Relaxed point defects in HgCd2Se3 (Cc)

Each is one defect in a periodic cell, named by the atoms that it adds and removes. Nearby atoms may have rearranged, and its site needn't be the most stable one. Unless it was free, the lattice is the bulk crystal's, which may come from another functional.

Cu in place of one Hg atom (Cd32CuHg15Se48, charge -1), relaxed in r2SCAN+rVV10:
96
Lattice="7.4884 -12.9701 -0.0022 7.4884 12.9701 -0.0022 -5.0041 0 14.1297" pbc="T T T"
Cu 7.482 -11.849 0.031
Cd 7.443 -7.652 0.017
Hg 3.737 -5.389 0.02
Hg 11.227 -5.403 0.017
Cd 7.489 -3.241 0.004
Cd 11.312 -1.06 0.015
Cd 3.668 -0.993 0.008
Hg 7.506 1.084 0.018
Cd 3.684 3.159 0.02
Cd 11.328 3.225 0.017
Cd 7.474 5.413 0.005
Cd 7.459 9.814 0.001
Se 13.835 -0.889 0.739
Se 6.331 -9.887 0.822
Se 2.28 1.086 0.805
Se 9.967 -7.591 0.85
Se 6.266 -5.43 0.88
Se 2.477 -3.207 0.878
Se 9.988 -3.193 0.883
Se 6.19 -1.089 0.852
Se 10.013 1.084 0.889
Se 6.196 3.259 0.876
Se 9.986 5.363 0.855
Se 6.265 7.606 0.883
Hg 6.238 11.873 3.337
Cd 6.243 -9.753 3.437
Cd 2.458 1.066 3.415
Cd 6.218 -5.426 3.518
Cd 2.484 -3.22 3.514
Cd 9.99 -3.238 3.523
Hg 6.23 -1.075 3.511
Cd 9.987 1.077 3.525
Cd 6.23 3.237 3.513
Hg 2.479 5.37 3.507
Hg 9.991 5.394 3.515
Cd 6.215 7.581 3.522
Se 5.012 -7.606 4.413
Se 8.723 -5.396 4.383
Se 4.975 -3.268 4.41
Se 1.229 -1.073 4.396
Se 8.738 -1.08 4.422
Se 4.941 1.094 4.376
Se 12.485 1.07 4.367
Se 1.224 3.202 4.409
Se 8.713 3.218 4.42
Se 4.996 5.406 4.41
Se 8.722 7.577 4.381
Se 4.988 9.747 4.414
Hg 4.972 -11.897 7.015
Hg 1.24 -5.402 7.046
Hg 8.728 -5.39 7.047
Cd 1.228 -1.064 7.032
Hg 5.01 1.084 7.042
Cd 1.243 3.234 7.049
Cd 4.972 -7.598 7.06
Cd 4.985 -3.246 7.052
Cd 8.732 -1.069 7.061
Cd 8.737 3.233 7.061
Cd 4.978 5.41 7.052
Cd 4.986 9.76 7.061
Se 7.473 -7.579 7.932
Se 3.753 -5.417 7.947
Se 3.724 -1.09 7.926
Se 7.472 5.387 7.935
Se 3.753 7.581 7.945
Se 3.721 -9.738 7.991
Se -0.012 -3.219 7.955
Se 7.469 -3.217 7.959
Se 11.208 -1.078 7.98
Se -0.01 1.084 7.954
Se 7.504 1.082 7.988
Se 3.73 3.257 7.956
Cd 3.694 -9.807 10.644
Cd 3.73 -5.417 10.595
Cd -0.02 -3.229 10.604
Cd 7.501 -3.23 10.611
Hg 3.757 -1.076 10.599
Cd -0.038 1.064 10.596
Cd 7.564 1.082 10.641
Cd 3.74 3.239 10.605
Hg -0.022 5.382 10.608
Hg 7.495 5.378 10.612
Cd 3.73 7.584 10.595
Hg 3.652 12.048 10.662
Se 2.513 -7.584 11.498
Se 6.226 -5.386 11.472
Se 2.477 -3.259 11.487
Se -1.279 -1.083 11.492
Se 6.26 -1.068 11.495
Se 2.464 1.092 11.475
Se -1.285 3.213 11.498
Se 6.225 3.207 11.498
Se 2.5 5.41 11.49
Se 6.228 7.569 11.472
Se 2.497 9.742 11.484
Se 9.944 1.129 11.753

Cu in place of one Hg atom (Cd32CuHg15Se48, charge +1, atomic moments summing to 1.5 μB), relaxed in r2SCAN+rVV10:
96
Lattice="7.4884 -12.9701 -0.0022 7.4884 12.9701 -0.0022 -5.0041 0 14.1297" pbc="T T T"
Cu 7.51 -11.878 0.009
Cd 7.468 -7.629 0.007
Hg 3.734 -5.402 0.016
Hg 11.222 -5.399 0.016
Cd 7.493 -3.25 0.008
Cd 11.295 -1.052 0.008
Cd 3.688 -1.02 0.008
Hg 7.479 1.084 0.019
Cd 3.699 3.188 0.015
Cd 11.31 3.212 0.014
Cd 7.488 5.414 0.002
Cd 7.476 9.795 0.01
Se 6.346 -9.908 0.795
Se 13.831 -0.888 0.762
Se 2.297 1.086 0.82
Se 9.972 -7.586 0.871
Se 6.261 -5.441 0.887
Se 2.485 -3.213 0.889
Se 9.995 -3.195 0.893
Se 6.197 -1.098 0.866
Se 9.994 1.082 0.895
Se 6.202 3.266 0.883
Se 9.998 5.361 0.872
Se 6.263 7.607 0.885
Hg 6.262 11.917 3.426
Cd 6.267 -9.767 3.451
Cd 6.232 -5.431 3.531
Cd 2.502 -3.244 3.53
Cd 9.99 -3.231 3.538
Hg 6.217 -1.083 3.533
Cd 2.484 1.074 3.456
Cd 9.968 1.073 3.534
Cd 6.231 3.246 3.527
Hg 2.489 5.403 3.538
Hg 9.978 5.39 3.542
Cd 6.232 7.579 3.527
Se 5.019 -7.622 4.4
Se 8.729 -5.387 4.408
Se 4.985 -3.279 4.423
Se 1.259 -1.077 4.401
Se 8.731 -1.083 4.433
Se 4.96 1.096 4.4
Se 12.47 1.086 4.397
Se 1.242 3.214 4.41
Se 8.714 3.22 4.437
Se 5.004 5.417 4.418
Se 8.728 7.574 4.405
Se 5.003 9.763 4.403
Cd 1.247 -1.072 7.046
Hg 4.983 -11.885 7.066
Cd 4.978 -7.598 7.054
Hg 1.236 -5.401 7.075
Hg 8.722 -5.394 7.075
Cd 4.987 -3.255 7.066
Cd 8.72 -1.069 7.071
Hg 4.989 1.087 7.072
Cd 1.257 3.241 7.056
Cd 8.73 3.235 7.077
Cd 4.98 5.421 7.059
Cd 4.987 9.766 7.059
Se 7.471 -7.586 7.936
Se 3.754 -5.427 7.945
Se 3.731 -1.097 7.939
Se 0.009 1.084 7.941
Se 7.47 5.394 7.944
Se 3.755 7.594 7.942
Se 3.718 -9.735 8.009
Se -0.015 -3.212 7.954
Se 7.469 -3.222 7.967
Se 11.203 -1.067 7.994
Se 7.496 1.084 7.997
Se 3.734 3.269 7.961
Cd 3.729 -5.421 10.587
Cd -0.011 -3.231 10.598
Cd 7.478 -3.242 10.606
Hg 3.732 -1.088 10.607
Cd -0.005 1.075 10.581
Cd 7.513 1.074 10.642
Cd 3.74 3.249 10.605
Hg -0.016 5.396 10.604
Hg 7.467 5.398 10.607
Cd 3.733 7.574 10.583
Cd 3.707 -9.776 10.664
Hg 3.687 11.953 10.674
Se 2.493 -7.578 11.493
Se 6.216 -5.399 11.48
Se 2.474 -3.271 11.493
Se -1.261 -1.068 11.491
Se 6.239 -1.084 11.495
Se 2.477 1.094 11.478
Se -1.274 3.21 11.495
Se 6.22 3.223 11.5
Se 2.496 5.415 11.489
Se 6.219 7.587 11.478
Se 2.476 9.721 11.495
Se 9.93 1.099 11.731

Cu in place of one Hg atom (Cd32CuHg15Se48, atomic moments summing to 0.8 μB), relaxed in r2SCAN+rVV10:
96
Lattice="7.4884 -12.9701 -0.0022 7.4884 12.9701 -0.0022 -5.0041 0 14.1297" pbc="T T T"
Cd 7.467 -7.669 0.004
Hg 3.731 -5.396 0.013
Hg 11.219 -5.403 0.012
Cd 7.49 -3.258 0.004
Cd 11.281 -1.045 0.011
Hg 7.473 1.084 0.01
Cd 3.709 3.178 0.001
Cd 11.299 3.208 0.023
Cd 7.486 5.428 0
Cd 7.477 9.832 -0.002
Se 6.322 -9.928 0.833
Se 13.811 -0.859 0.773
Se 2.298 1.09 0.793
Se 9.976 -7.595 0.865
Se 6.266 -5.462 0.877
Se 2.488 -3.202 0.882
Se 9.992 -3.196 0.892
Se 6.2 -1.102 0.864
Se 9.979 1.084 0.904
Se 6.208 3.275 0.882
Se 9.995 5.365 0.872
Se 6.267 7.631 0.876
Cd 2.467 1.071 3.415
Hg 6.237 11.913 3.412
Cd 6.25 -9.769 3.472
Cd 6.227 -5.431 3.523
Cd 2.493 -3.235 3.526
Cd 9.984 -3.229 3.541
Hg 6.211 -1.075 3.533
Cd 9.965 1.073 3.543
Cd 6.222 3.24 3.525
Hg 2.483 5.393 3.534
Hg 9.972 5.387 3.546
Cd 6.225 7.581 3.521
Se 5.013 -7.613 4.404
Se 8.724 -5.388 4.402
Se 4.981 -3.278 4.42
Se 1.251 -1.074 4.395
Se 8.722 -1.084 4.434
Se 4.941 1.097 4.391
Se 12.46 1.083 4.409
Se 1.241 3.208 4.411
Se 8.703 3.218 4.437
Se 5.002 5.416 4.416
Se 8.723 7.576 4.4
Se 4.996 9.754 4.405
Cd 1.245 -1.068 7.028
Cd 1.258 3.237 7.048
Hg 4.977 -11.887 7.066
Cd 4.979 -7.593 7.052
Hg 1.235 -5.404 7.072
Hg 8.722 -5.39 7.072
Cd 4.984 -3.253 7.065
Cd 8.718 -1.063 7.071
Hg 4.992 1.087 7.06
Cd 8.726 3.23 7.077
Cd 4.979 5.421 7.058
Cd 4.988 9.762 7.055
Se 7.476 -7.584 7.926
Se 3.754 -5.424 7.948
Se -0.01 -3.213 7.944
Se 3.73 -1.096 7.932
Se 0.01 1.084 7.938
Se 7.468 5.391 7.944
Se 3.756 7.591 7.944
Se 3.718 -9.723 7.988
Se 7.466 -3.218 7.965
Se 11.204 -1.079 7.968
Se 7.49 1.084 7.993
Se 3.736 3.268 7.959
Cd 3.717 -9.791 10.635
Cd 3.729 -5.43 10.592
Cd -0.003 -3.232 10.586
Cd 7.482 -3.232 10.609
Hg 3.744 -1.084 10.6
Cd -0.002 1.074 10.573
Cd 7.544 1.077 10.642
Cd 3.75 3.25 10.602
Hg -0.009 5.398 10.595
Hg 7.472 5.391 10.612
Cd 3.733 7.586 10.587
Hg 3.695 11.986 10.642
Se 2.5 -7.593 11.49
Se 6.223 -5.394 11.472
Se 2.483 -3.271 11.488
Se -1.249 -1.074 11.476
Se 6.247 -1.073 11.493
Se 2.482 1.097 11.47
Se -1.263 3.216 11.483
Se 6.227 3.215 11.503
Se 2.507 5.418 11.485
Se 6.225 7.586 11.47
Se 2.485 9.74 11.485
Se 9.959 1.107 11.698
Cu 2.489 -11.865 14.12
Cd -1.309 -1.005 14.119

Ge in place of one Se atom (Cd16GeHg8Se23, charge -2), relaxed in r2SCAN+rVV10:
48
Lattice="6.2462 -6.4851 -7.0659 6.2462 6.4851 -7.0659 8.7305 -6.4851 7.0616" pbc="T T T"
Hg 11.169 -1.023 -10.535
Se 10.052 -3.318 -9.774
Se 13.745 -1.074 -9.697
Se 10.011 1.169 -9.7
Hg 13.728 -5.402 -7.086
Cd 17.409 -3.282 -7.084
Cd 10.112 -3.204 -7.085
Hg 6.278 -5.349 -7.004
Cd 13.712 -1.024 -7.045
Cd 6.329 3.231 -7.04
Hg 9.884 0.78 -6.864
Ge 8.622 -1.296 -6.418
Se 8.806 -5.378 -6.183
Se 16.246 -5.446 -6.16
Se 8.81 3.244 -6.197
Se 12.582 -3.226 -6.123
Se 12.533 1.127 -6.127
Hg 8.708 -1.103 -3.957
Hg 12.396 -7.578 -3.571
Cd 5.053 -3.247 -3.575
Cd 5.078 1.047 -3.599
Cd 8.681 3.236 -3.564
Cd 16.261 -9.692 -3.489
Cd 8.677 -5.367 -3.535
Cd 16.27 -5.427 -3.512
Cd 12.471 -3.182 -3.475
Cd 12.49 1.029 -3.498
Se 11.195 -9.771 -2.662
Se 14.917 -7.554 -2.727
Se 11.203 -5.369 -2.678
Se 3.789 -1.078 -2.682
Se 14.992 -3.272 -2.638
Se 7.493 -3.231 -2.589
Se 11.207 -1.069 -2.595
Se 7.532 1.051 -2.647
Cd 14.947 -7.537 -0.039
Hg 11.16 -5.34 0.001
Cd 7.487 -3.234 0.021
Cd 3.687 -1.069 -0.027
Cd 11.323 -1.067 0.015
Se 13.642 -9.7 0.84
Se 13.688 -5.369 0.82
Se 6.197 -1.081 0.834
Se 9.986 -7.572 0.863
Se 9.979 -3.159 0.922
Se 13.806 -1.094 0.896
Hg 9.981 -7.567 3.545
Se 8.757 -5.372 4.427

Ge in place of one Se atom (Cd16GeHg8Se23), loosely relaxed in r2SCAN+rVV10:
48
Lattice="6.2462 -6.4851 -7.0659 6.2462 6.4851 -7.0659 8.7305 -6.4851 7.0616" pbc="T T T"
Cd 14.947 -3.273 -10.512
Hg 11.2 -0.98 -10.395
Se 10.076 -3.344 -9.747
Se 13.755 -1.092 -9.626
Se 10.014 1.197 -9.546
Hg 13.723 -5.28 -7.134
Cd 9.881 -3.589 -7.122
Cd 13.645 -1.005 -6.991
Hg 9.337 1.028 -6.73
Ge 8.711 -1.348 -6.336
Se 16.244 -5.292 -6.179
Se 12.351 -3.192 -6.167
Se 12.215 1.069 -6.2
Se 8.656 -5.618 -6.105
Se 8.678 3.464 -6.102
Hg 9.17 -1.18 -3.912
Hg 12.322 -7.582 -3.643
Cd 5.162 1.007 -3.566
Cd 12.496 1.068 -3.582
Cd 16.345 -5.357 -3.545
Cd 5.11 -3.25 -3.488
Cd 12.486 -3.233 -3.504
Cd 8.7 -5.387 -3.447
Se 14.983 -7.558 -2.924
Se 3.774 -1.081 -2.723
Se 7.641 0.922 -2.698
Se 11.239 -9.759 -2.628
Se 11.235 -5.394 -2.641
Se 14.977 -3.283 -2.614
Se 7.585 -3.162 -2.617
Se 11.378 -1.069 -2.477
Cd 14.928 -7.543 -0.36
Cd 3.854 -1.08 -0.106
Hg 14.84 -11.941 0.049
Cd 11.311 -9.664 0.011
Hg 11.262 -5.447 0.034
Cd 7.411 -3.371 0.009
Cd 14.93 -3.17 0.031
Cd 11.123 -1.077 0.148
Se 13.837 -5.458 0.838
Se 6.313 -1.071 0.799
Se 13.832 -9.614 0.896
Se 9.933 -7.581 0.903
Se 9.933 -3.316 0.891
Se 13.629 -1.102 1.024
Cd 10.058 -3.29 3.531
Hg 9.938 -7.569 3.591
Se 8.723 -5.373 4.445

Ge in place of one Se atom (Cd16GeHg8Se23, charge +2), loosely relaxed in r2SCAN+rVV10:
48
Lattice="6.2462 -6.4851 -7.0659 6.2462 6.4851 -7.0659 8.7305 -6.4851 7.0616" pbc="T T T"
Hg 11.36 -1.236 -10.851
Cd 15.005 -3.08 -10.378
Se 10.016 -3.319 -9.893
Se 13.709 -0.943 -9.612
Se 10.105 0.821 -9.57
Cd 10.246 -2.99 -7.3
Ge 10.213 -0.197 -7.252
Hg 6.371 -5.358 -7.18
Hg 13.736 -5.503 -6.988
Cd 17.5 -3.405 -7.036
Cd 13.957 -1.161 -6.995
Hg 8.99 1.74 -6.375
Se 8.834 -5 -6.266
Se 12.343 0.821 -6.276
Se 12.603 -3.267 -6.182
Se 16.226 -5.478 -6.069
Se 8.306 4.101 -5.879
Cd 8.817 -5.453 -3.658
Hg 12.5 -7.655 -3.577
Cd 12.526 -3.377 -3.556
Cd 4.992 0.956 -3.559
Cd 12.358 0.965 -3.586
Cd 16.304 -5.539 -3.409
Cd 4.926 -3.34 -3.349
Hg 8.644 -1.095 -2.932
Se 11.265 -5.491 -2.681
Se 7.471 -3.378 -2.68
Se 15.032 -3.348 -2.698
Se 11.231 -1.225 -2.678
Se 7.48 1.172 -2.653
Se 11.266 -9.824 -2.629
Se 15.027 -7.703 -2.63
Se 3.736 -1.134 -2.616
Cd 14.37 -7.669 -0.141
Cd 14.794 -3.114 -0.12
Hg 11.255 -5.356 -0.017
Cd 7.34 -3.443 -0.045
Cd 11.082 -1.14 -0.011
Cd 3.778 -0.747 -0.02
Se 13.601 -0.944 0.708
Se 9.848 -3.308 0.842
Se 6.224 -1.215 0.837
Se 10.176 -7.623 0.863
Se 13.817 -5.367 0.863
Se 13.714 -9.854 1.036
Hg 9.957 -7.616 3.51
Cd 9.978 -3.38 3.478
Se 8.639 -5.472 4.31

Ge in place of one Se atom (Cd16GeHg8Se23, charge -1, atomic moments summing to 0.6 μB), loosely relaxed in r2SCAN+rVV10:
48
Lattice="6.2462 -6.4851 -7.0659 6.2462 6.4851 -7.0659 8.7305 -6.4851 7.0616" pbc="T T T"
Cd 14.932 -3.259 -10.542
Hg 11.177 -1.012 -10.436
Se 10.06 -3.347 -9.765
Se 13.74 -1.084 -9.639
Se 9.998 1.174 -9.614
Hg 13.721 -5.345 -7.141
Cd 9.984 -3.409 -7.11
Cd 17.465 -3.231 -7.059
Cd 13.646 -1.008 -6.992
Cd 6.238 3.28 -7.032
Hg 9.509 0.993 -6.785
Ge 8.674 -1.312 -6.35
Se 16.229 -5.375 -6.167
Se 12.324 1.093 -6.158
Se 8.722 -5.492 -6.138
Se 12.462 -3.226 -6.147
Se 8.715 3.42 -6.127
Hg 9.024 -1.183 -3.896
Hg 12.375 -7.584 -3.615
Cd 5.125 1.019 -3.586
Cd 16.276 -9.745 -3.512
Cd 8.682 -5.389 -3.479
Cd 16.295 -5.4 -3.526
Cd 5.078 -3.266 -3.517
Cd 12.488 -3.235 -3.49
Cd 12.491 1.061 -3.537
Se 14.954 -7.569 -2.806
Se 11.217 -5.396 -2.658
Se 3.787 -1.085 -2.702
Se 7.599 0.965 -2.698
Se 11.216 -9.759 -2.637
Se 14.991 -3.279 -2.623
Se 7.539 -3.203 -2.6
Se 11.333 -1.082 -2.515
Cd 14.95 -7.588 -0.185
Cd 3.793 -1.048 -0.07
Hg 11.229 -5.41 0.022
Cd 7.439 -3.34 0.018
Hg 14.913 -11.906 0.055
Cd 11.205 -1.083 0.107
Se 13.778 -5.434 0.826
Se 6.272 -1.088 0.813
Se 13.712 -9.682 0.883
Se 9.942 -7.576 0.883
Se 9.951 -3.261 0.906
Se 13.701 -1.102 0.98
Hg 9.966 -7.57 3.563
Se 8.739 -5.382 4.44

Ge in place of one Se atom (Cd16GeHg8Se23, charge +1, atomic moments summing to 0.5 μB), relaxed in r2SCAN+rVV10:
48
Lattice="6.2462 -6.4851 -7.0659 6.2462 6.4851 -7.0659 8.7305 -6.4851 7.0616" pbc="T T T"
Hg 10.972 -1.175 -10.758
Se 9.827 -3.325 -9.771
Se 13.517 -1.217 -9.71
Se 9.967 1.089 -9.728
Cd 10.209 -2.979 -7.218
Hg 13.778 -5.38 -7.099
Cd 13.828 -0.933 -7.117
Hg 10.039 1.098 -7.07
Se 12.654 -3.127 -6.273
Hg 7.036 -5.36 -6.212
Se 16.267 -5.409 -6.155
Se 8.72 -1.077 -6.241
Se 8.721 3.265 -6.214
Se 12.528 1.086 -6.061
Ge 9.718 -5.409 -6.033
Hg 12.374 -7.683 -3.674
Se 10.703 -5.429 -3.708
Cd 12.335 -3.241 -3.658
Cd 4.814 -3.167 -3.605
Hg 8.747 -1.057 -3.585
Cd 8.718 3.263 -3.575
Cd 15.976 -9.762 -3.456
Cd 8.062 -5.421 -3.48
Cd 16.196 -5.406 -3.51
Cd 4.98 1.042 -3.475
Cd 12.583 1.077 -3.375
Se 14.831 -7.503 -2.652
Se 14.786 -3.343 -2.654
Se 3.556 -1.046 -2.719
Se 7.481 1.1 -2.692
Se 11.175 -9.759 -2.618
Se 7.31 -3.119 -2.646
Se 11.225 -1.094 -2.642
Cd 3.967 -1.335 -0.165
Cd 11.319 -9.779 0.026
Cd 14.915 -7.648 -0.007
Cd 7.591 -3.389 -0.045
Cd 14.93 -3.146 -0.012
Cd 11.308 -1.03 0
Hg 11.284 -5.431 0.679
Se 6.427 -1.175 0.756
Se 13.827 -0.91 0.792
Se 13.815 -9.857 0.853
Se 13.854 -5.395 0.915
Se 10.029 -3.182 0.936
Se 10.009 -7.648 0.956
Hg 9.604 -7.496 3.665
Se 8.715 -5.354 4.837

N in place of one Se atom (Cd16Hg8NSe23, charge +1), loosely relaxed in r2SCAN+rVV10:
48
Lattice="6.2462 -6.4851 -7.0659 6.2462 6.4851 -7.0659 8.7305 -6.4851 7.0616" pbc="T T T"
Hg 11.032 -1.253 -10.235
Se 13.665 -1.097 -9.838
Se 9.946 1.107 -9.716
Se 9.846 -3.443 -9.451
Cd 13.787 -0.887 -7.216
Cd 6.329 -1.116 -7.065
Hg 13.894 -5.394 -7.049
Hg 9.894 1.114 -7.05
Cd 6.307 3.321 -7.048
Cd 10.098 -3.602 -6.725
Se 12.695 -3.129 -6.42
Se 8.845 -1.235 -6.286
Se 16.401 -5.401 -6.208
Se 12.441 1.089 -6.174
Se 8.812 3.414 -6.233
N 9.782 -5.404 -5.45
Cd 8.102 -5.405 -3.991
Hg 12.468 -7.575 -3.807
Se 10.873 -5.397 -3.813
Cd 12.469 -3.218 -3.808
Hg 8.726 -1.026 -3.657
Cd 16.204 -5.423 -3.574
Cd 8.745 3.239 -3.606
Cd 12.407 1.067 -3.523
Cd 16.14 -9.675 -3.432
Cd 5.014 1.053 -3.425
Cd 4.859 -3.103 -3.317
Se 7.433 -3.228 -2.774
Se 11.237 -9.68 -2.691
Se 11.237 -1.154 -2.691
Se 7.534 1.104 -2.682
Se 14.876 -7.51 -2.641
Se 14.842 -3.359 -2.626
Se 3.648 -0.961 -2.378
Hg 14.306 -11.891 -0.052
Cd 11.247 -9.647 -0.054
Cd 7.557 -3.428 -0.149
Cd 11.271 -1.146 -0.051
Cd 3.846 -0.742 0.357
Se 6.454 -1.178 0.616
Hg 11.343 -5.426 0.685
Se 9.979 -3.231 0.943
Se 13.691 -9.609 1.034
Se 9.954 -7.582 0.96
Se 13.904 -5.396 0.964
Se 13.694 -1.166 1.079
Hg 9.914 -7.682 3.71
Se 8.668 -5.404 4.469

N in place of one Se atom (Cd16Hg8NSe23, charge +3), loosely relaxed in r2SCAN+rVV10:
48
Lattice="6.2462 -6.4851 -7.0659 6.2462 6.4851 -7.0659 8.7305 -6.4851 7.0616" pbc="T T T"
Cd 14.965 -3.232 -10.553
Hg 11.315 -1.336 -10.393
Se 9.928 -3.477 -9.827
Se 13.801 -0.995 -9.762
Se 9.405 0.06 -8.724
N 8.754 -1.084 -7.551
Cd 6.521 -1.061 -7.297
Cd 9.922 -2.979 -7.224
Cd 13.816 -1.212 -7.151
Hg 6.279 -5.463 -6.988
Hg 13.755 -5.281 -6.928
Hg 10.38 1.906 -6.582
Se 8.797 -5.173 -6.239
Se 12.358 -3.144 -6.196
Se 8.578 3.553 -6.161
Se 16.294 -5.314 -6.061
Se 12.66 1.011 -6.148
Cd 5.289 -2.714 -3.804
Hg 12.306 -7.633 -3.631
Cd 8.827 -5.356 -3.635
Cd 12.47 -3.271 -3.558
Cd 4.981 0.908 -3.616
Cd 12.495 1.095 -3.453
Cd 15.958 -5.453 -3.441
Se 14.852 -7.723 -2.841
Hg 8.779 -1.03 -2.837
Se 11.257 -5.414 -2.681
Se 11.181 -9.785 -2.618
Se 7.5 -3.31 -2.613
Se 14.932 -3.23 -2.591
Se 3.645 -1.15 -2.632
Se 11.333 -1.091 -2.568
Se 7.428 1.145 -2.603
Cd 11.307 -9.684 0.034
Hg 11.371 -5.45 -0.027
Cd 14.748 -3.189 0.034
Cd 3.792 -0.836 -0.017
Cd 7.584 -3.231 0.062
Cd 11.236 -1.001 0.105
Se 13.869 -9.616 0.738
Se 10.012 -7.55 0.84
Se 13.897 -5.54 0.819
Se 10.087 -3.267 0.792
Se 6.274 -1.076 0.792
Se 13.695 -1.009 1.063
Cd 9.935 -3.347 3.402
Hg 9.849 -7.571 3.458
Se 8.724 -5.422 4.455

N in place of one Se atom (Cd16Hg8NSe23, charge +2, atomic moments summing to 0.7 μB), loosely relaxed in r2SCAN+rVV10:
48
Lattice="6.2462 -6.4851 -7.0659 6.2462 6.4851 -7.0659 8.7305 -6.4851 7.0616" pbc="T T T"
Hg 11.039 -1.226 -10.266
Se 13.693 -1.105 -9.832
Se 9.945 1.11 -9.714
Se 9.856 -3.417 -9.47
Cd 13.785 -0.9 -7.197
Hg 13.944 -5.381 -7.057
Cd 6.302 -1.108 -7.071
Hg 9.939 1.117 -7.062
Cd 6.284 3.311 -7.052
Cd 10.071 -3.5 -6.769
Se 12.673 -3.141 -6.412
Se 8.819 -1.198 -6.277
Se 16.413 -5.406 -6.191
Se 12.46 1.096 -6.168
Se 8.79 3.379 -6.223
N 9.894 -5.395 -5.502
Se 11.008 -5.42 -4.015
Hg 12.491 -7.872 -3.833
Cd 8.217 -5.402 -3.844
Cd 12.477 -3.044 -3.803
Hg 8.716 -0.98 -3.664
Cd 16.199 -5.416 -3.565
Cd 8.718 3.208 -3.609
Cd 12.451 1.055 -3.524
Cd 16.144 -9.644 -3.428
Cd 4.984 1.049 -3.423
Cd 4.883 -3.124 -3.323
Se 7.473 -3.207 -2.764
Se 7.496 1.102 -2.656
Se 11.184 -9.764 -2.623
Se 14.854 -7.493 -2.641
Se 14.822 -3.364 -2.622
Se 11.201 -1.1 -2.643
Se 3.647 -0.985 -2.394
Hg 14.324 -11.895 -0.084
Cd 7.555 -3.399 -0.125
Cd 11.278 -9.644 0.024
Cd 11.296 -1.153 0
Cd 3.798 -0.824 0.307
Se 6.421 -1.148 0.622
Hg 11.34 -5.424 0.719
Se 13.732 -9.629 1.043
Se 9.951 -7.581 0.969
Se 13.898 -5.396 0.977
Se 9.976 -3.226 0.955
Se 13.725 -1.152 1.082
Hg 9.901 -7.698 3.704
Se 8.701 -5.397 4.457

N in place of one Se atom (Cd16Hg8NSe23, atomic moments summing to 0.6 μB), loosely relaxed in r2SCAN+rVV10:
48
Lattice="6.2462 -6.4851 -7.0659 6.2462 6.4851 -7.0659 8.7305 -6.4851 7.0616" pbc="T T T"
Hg 11.201 -0.918 -10.357
Se 10.003 -3.237 -9.891
Se 9.794 1.202 -9.576
Cd 9.984 -3.183 -7.266
Hg 13.69 -5.392 -7.014
Cd 13.632 -0.857 -6.993
Hg 9.84 1.081 -6.917
Se 8.804 -5.32 -6.258
Se 12.491 -3.137 -6.296
Se 16.235 -5.427 -6.167
Se 8.679 3.399 -6.151
Se 8.701 -1.171 -6.114
Se 12.348 1.211 -5.995
Hg 12.472 -7.616 -3.803
Cd 9.043 -4.416 -3.771
Cd 12.597 -3.098 -3.62
Cd 5.027 1.037 -3.604
Cd 9.016 2.811 -3.648
Cd 16.09 -5.426 -3.526
Cd 5.427 -3.567 -3.369
Hg 8.499 -1.528 -3.351
Cd 12.485 1.085 -3.363
Se 11.354 -5.324 -2.839
Se 14.939 -7.643 -2.688
Se 4.032 -1.251 -2.668
Se 7.504 0.962 -2.657
Se 15.028 -3.174 -2.637
Se 11.179 -1.097 -2.649
Se 11.289 -9.658 -2.506
Se 7.332 -6.494 -2.491
N 7.241 -4.54 -2.458
Cd 7.515 -3.577 -0.455
Hg 11.261 -5.388 -0.15
Hg 14.932 -11.89 -0.039
Cd 14.98 -7.64 -0.037
Cd 14.89 -3.178 0.018
Cd 11.271 -1.107 -0.006
Cd 3.829 -1.004 -0.022
Cd 11.24 -9.701 0.197
Se 6.383 -1.285 0.637
Se 9.908 -3.261 0.725
Se 13.764 -5.435 0.806
Se 9.95 -7.501 0.856
Se 13.769 -9.745 1.034
Se 13.71 -1.041 0.996
Cd 9.93 -3.283 3.393
Hg 10.27 -7.623 3.52
Se 8.812 -5.474 4.372
